Relaxed structures from a DFT study of SiCl4 adsorbed on W(110)

They can include metastable forms and reference structures, such as a clean host or a free molecule. Learned potentials proposed many of the starting structures, and made any amorphous part.

A slab (Cl4SiW64), relaxed in rev-vdW-DF2 with the first 32 atoms held:
69
Lattice="10.9878 0 0 -3.6626 10.3594 0 0 0 25" pbc="T T F"
W 0 0 6
W 2.747 0 6
W 5.494 0 6
W 8.241 0 6
W -0.916 2.59 6
W 1.831 2.59 6
W 4.578 2.59 6
W 7.325 2.59 6
W -1.831 5.18 6
W 0.916 5.18 6
W 3.663 5.18 6
W 6.41 5.18 6
W -2.747 7.769 6
W 0 7.769 6
W 2.747 7.769 6
W 5.494 7.769 6
W 0.916 1.295 8.243
W 3.663 1.295 8.243
W 6.41 1.295 8.243
W 9.156 1.295 8.243
W 0 3.885 8.243
W 2.747 3.885 8.243
W 5.494 3.885 8.243
W 8.241 3.885 8.243
W -0.916 6.475 8.243
W 1.831 6.475 8.243
W 4.578 6.475 8.243
W 7.325 6.475 8.243
W -1.831 9.064 8.243
W 0.916 9.064 8.243
W 3.663 9.064 8.243
W 6.41 9.064 8.243
W 2.748 0.001 10.485
W 1.831 2.59 10.493
W 4.578 2.588 10.485
W 7.326 2.591 10.481
W 10.07 2.589 10.491
W -1.83 5.178 10.485
W 0.916 5.181 10.491
W 3.664 5.181 10.491
W 6.405 5.183 10.487
W -0.001 7.768 10.481
W 2.754 7.768 10.496
W 5.486 7.775 10.501
W 8.236 7.773 10.487
W -3.663 10.357 10.491
W 1.835 10.357 10.484
W 4.582 10.353 10.496
W 6.408 1.312 12.64
W 9.161 1.318 12.643
W 5.492 3.869 12.643
W 1.811 6.462 12.642
W 7.346 6.46 12.625
W -1.817 9.071 12.643
W 0.899 9.06 12.64
W 0.924 1.304 12.658
W 3.666 1.292 12.66
W -0.002 3.886 12.666
W 2.741 3.874 12.658
W 8.239 3.886 12.658
W -0.917 6.476 12.658
W 4.575 6.459 12.701
W 3.648 9.075 12.688
W 6.423 9.073 12.701
Cl 4.691 6.258 15.455
Cl 6.646 9.029 15.455
Cl 3.315 9.305 15.463
Si 4.897 8.188 16.175
Cl 4.928 8.167 18.212

A slab (Cl4SiW64), relaxed in rev-vdW-DF2 with the first 32 atoms held:
69
Lattice="10.9878 0 0 -3.6626 10.3594 0 0 0 25" pbc="T T F"
W 0 0 6
W 2.747 0 6
W 5.494 0 6
W 8.241 0 6
W -0.916 2.59 6
W 1.831 2.59 6
W 4.578 2.59 6
W 7.325 2.59 6
W -1.831 5.18 6
W 0.916 5.18 6
W 3.663 5.18 6
W 6.41 5.18 6
W -2.747 7.769 6
W 0 7.769 6
W 2.747 7.769 6
W 5.494 7.769 6
W 0.916 1.295 8.243
W 3.663 1.295 8.243
W 6.41 1.295 8.243
W 9.156 1.295 8.243
W 0 3.885 8.243
W 2.747 3.885 8.243
W 5.494 3.885 8.243
W 8.241 3.885 8.243
W -0.916 6.475 8.243
W 1.831 6.475 8.243
W 4.578 6.475 8.243
W 7.325 6.475 8.243
W -1.831 9.064 8.243
W 0.916 9.064 8.243
W 3.663 9.064 8.243
W 6.41 9.064 8.243
W -0.001 -0.001 10.486
W 2.748 0.002 10.481
W 5.492 0 10.491
W 8.24 0 10.494
W -0.914 2.591 10.491
W 1.826 2.594 10.487
W 4.58 2.589 10.485
W 7.325 2.592 10.491
W -1.825 5.178 10.495
W 0.908 5.185 10.501
W 3.658 5.184 10.487
W 6.408 5.179 10.481
W -2.744 7.768 10.484
W 0.004 7.764 10.495
W 2.747 7.768 10.491
W 5.495 7.771 10.485
W 0.914 1.28 12.643
W 2.767 3.871 12.626
W 8.221 3.873 12.643
W 4.593 6.482 12.643
W 7.309 6.47 12.64
W -1.833 9.082 12.64
W 0.92 9.088 12.642
W 3.661 1.297 12.658
W 6.408 1.297 12.666
W 9.15 1.285 12.658
W -0.003 3.871 12.7
W 5.492 3.886 12.658
W -0.931 6.486 12.686
W 1.844 6.484 12.701
W 3.671 9.074 12.658
W 6.413 9.063 12.66
Cl 0.109 3.681 15.464
Cl 2.065 6.449 15.457
Cl -1.267 6.727 15.463
Si 0.314 5.613 16.179
Cl 0.343 5.601 18.215

A slab (Cl4SiW64), relaxed in rev-vdW-DF2 with the first 32 atoms held:
69
Lattice="10.9878 0 0 -3.6626 10.3594 0 0 0 25" pbc="T T F"
W 0 0 6
W 2.747 0 6
W 5.494 0 6
W 8.241 0 6
W -0.916 2.59 6
W 1.831 2.59 6
W 4.578 2.59 6
W 7.325 2.59 6
W -1.831 5.18 6
W 0.916 5.18 6
W 3.663 5.18 6
W 6.41 5.18 6
W -2.747 7.769 6
W 0 7.769 6
W 2.747 7.769 6
W 5.494 7.769 6
W 0.916 1.295 8.243
W 3.663 1.295 8.243
W 6.41 1.295 8.243
W 9.156 1.295 8.243
W 0 3.885 8.243
W 2.747 3.885 8.243
W 5.494 3.885 8.243
W 8.241 3.885 8.243
W -0.916 6.475 8.243
W 1.831 6.475 8.243
W 4.578 6.475 8.243
W 7.325 6.475 8.243
W -1.831 9.064 8.243
W 0.916 9.064 8.243
W 3.663 9.064 8.243
W 6.41 9.064 8.243
W 0 0 10.494
W 5.495 0.002 10.481
W 8.239 0 10.491
W -0.915 2.592 10.491
W 1.833 2.591 10.491
W 4.573 2.593 10.487
W 7.327 2.589 10.485
W 0.923 5.178 10.496
W 3.655 5.185 10.501
W 6.405 5.183 10.487
W 9.155 5.179 10.481
W -2.746 7.771 10.485
W 0.004 7.767 10.484
W 2.751 7.764 10.496
W 5.494 7.768 10.491
W -0.916 10.358 10.486
W 3.661 1.28 12.643
W -0.02 3.873 12.642
W 5.514 3.871 12.626
W -0.932 6.47 12.64
W 7.34 6.481 12.643
W 0.915 9.082 12.64
W 3.667 9.088 12.643
W 0.91 1.284 12.658
W 6.408 1.296 12.658
W 9.155 1.296 12.666
W 2.744 3.87 12.701
W 8.239 3.886 12.658
W 1.816 6.486 12.687
W 4.592 6.483 12.701
W -1.828 9.062 12.66
W 6.418 9.074 12.658
Cl 2.856 3.678 15.456
Cl 4.816 6.442 15.454
Cl 1.484 6.724 15.456
Si 3.064 5.608 16.174
Cl 3.091 5.595 18.211

A slab (Cl4SiW64), relaxed in rev-vdW-DF2 with the first 32 atoms held:
69
Lattice="10.9878 0 0 -3.6626 10.3594 0 0 0 25" pbc="T T F"
W 0 0 6
W 2.747 0 6
W 5.494 0 6
W 8.241 0 6
W -0.916 2.59 6
W 1.831 2.59 6
W 4.578 2.59 6
W 7.325 2.59 6
W -1.831 5.18 6
W 0.916 5.18 6
W 3.663 5.18 6
W 6.41 5.18 6
W -2.747 7.769 6
W 0 7.769 6
W 2.747 7.769 6
W 5.494 7.769 6
W 0.916 1.295 8.243
W 3.663 1.295 8.243
W 6.41 1.295 8.243
W 9.156 1.295 8.243
W 0 3.885 8.243
W 2.747 3.885 8.243
W 5.494 3.885 8.243
W 8.241 3.885 8.243
W -0.916 6.475 8.243
W 1.831 6.475 8.243
W 4.578 6.475 8.243
W 7.325 6.475 8.243
W -1.831 9.064 8.243
W 0.916 9.064 8.243
W 3.663 9.064 8.243
W 6.41 9.064 8.243
W 0 0 10.494
W 2.748 0 10.491
W 8.241 0.002 10.485
W 1.831 2.592 10.491
W 4.574 2.596 10.495
W 7.322 2.592 10.484
W 10.071 2.589 10.485
W -1.83 5.181 10.481
W 0.92 5.176 10.487
W 3.67 5.175 10.501
W 6.403 5.182 10.495
W -2.747 7.768 10.491
W -0.002 7.771 10.485
W 2.752 7.766 10.487
W 5.492 7.769 10.491
W 1.83 10.358 10.481
W 3.658 1.272 12.643
W 6.41 1.278 12.64
W -0.015 3.878 12.643
W 8.257 3.89 12.64
W 1.811 6.489 12.625
W 7.345 6.487 12.643
W 3.664 9.081 12.643
W 0.907 1.286 12.658
W 9.152 1.298 12.66
W 2.733 3.877 12.701
W 5.508 3.874 12.686
W -0.914 6.474 12.658
W 4.581 6.49 12.701
W -1.83 9.063 12.666
W 0.917 9.063 12.658
W 6.415 9.075 12.658
Cl 5.838 3.64 15.462
Cl 2.505 3.922 15.451
Cl 4.463 6.69 15.451
Si 4.256 4.76 16.17
Cl 4.227 4.78 18.206

A slab (Cl4SiW64), relaxed in rev-vdW-DF2 with the first 32 atoms held:
69
Lattice="10.9878 0 0 -3.6626 10.3594 0 0 0 25" pbc="T T F"
W 0 0 6
W 2.747 0 6
W 5.494 0 6
W 8.241 0 6
W -0.916 2.59 6
W 1.831 2.59 6
W 4.578 2.59 6
W 7.325 2.59 6
W -1.831 5.18 6
W 0.916 5.18 6
W 3.663 5.18 6
W 6.41 5.18 6
W -2.747 7.769 6
W 0 7.769 6
W 2.747 7.769 6
W 5.494 7.769 6
W 0.916 1.295 8.243
W 3.663 1.295 8.243
W 6.41 1.295 8.243
W 9.156 1.295 8.243
W 0 3.885 8.243
W 2.747 3.885 8.243
W 5.494 3.885 8.243
W 8.241 3.885 8.243
W -0.916 6.475 8.243
W 1.831 6.475 8.243
W 4.578 6.475 8.243
W 7.325 6.475 8.243
W -1.831 9.064 8.243
W 0.916 9.064 8.243
W 3.663 9.064 8.243
W 6.41 9.064 8.243
W 0.002 0.001 10.491
W 2.742 0.003 10.487
W 8.241 0.002 10.491
W -0.909 2.588 10.496
W 1.824 2.595 10.501
W 4.573 2.593 10.487
W 7.324 2.588 10.481
W -1.828 5.177 10.484
W 0.92 5.174 10.496
W 3.662 5.178 10.491
W 6.411 5.181 10.486
W -2.747 7.768 10.486
W 0.001 7.771 10.481
W 2.745 7.769 10.491
W 5.494 7.77 10.494
W 1.833 10.358 10.485
W 3.683 1.28 12.626
W 9.137 1.283 12.643
W 5.508 3.891 12.643
W 8.225 3.88 12.64
W -0.917 6.492 12.64
W 1.836 6.497 12.643
W -1.833 9.049 12.643
W 0.912 1.28 12.701
W 6.408 1.296 12.658
W -0.014 3.895 12.687
W 2.76 3.893 12.701
W 4.587 6.484 12.658
W 7.329 6.472 12.66
W 0.914 9.066 12.658
W 3.661 9.066 12.666
W 6.404 9.054 12.658
Cl 1.026 1.082 15.456
Cl 2.984 3.85 15.457
Cl -0.35 4.131 15.469
Si 1.233 3.013 16.174
Cl 1.264 2.989 18.21
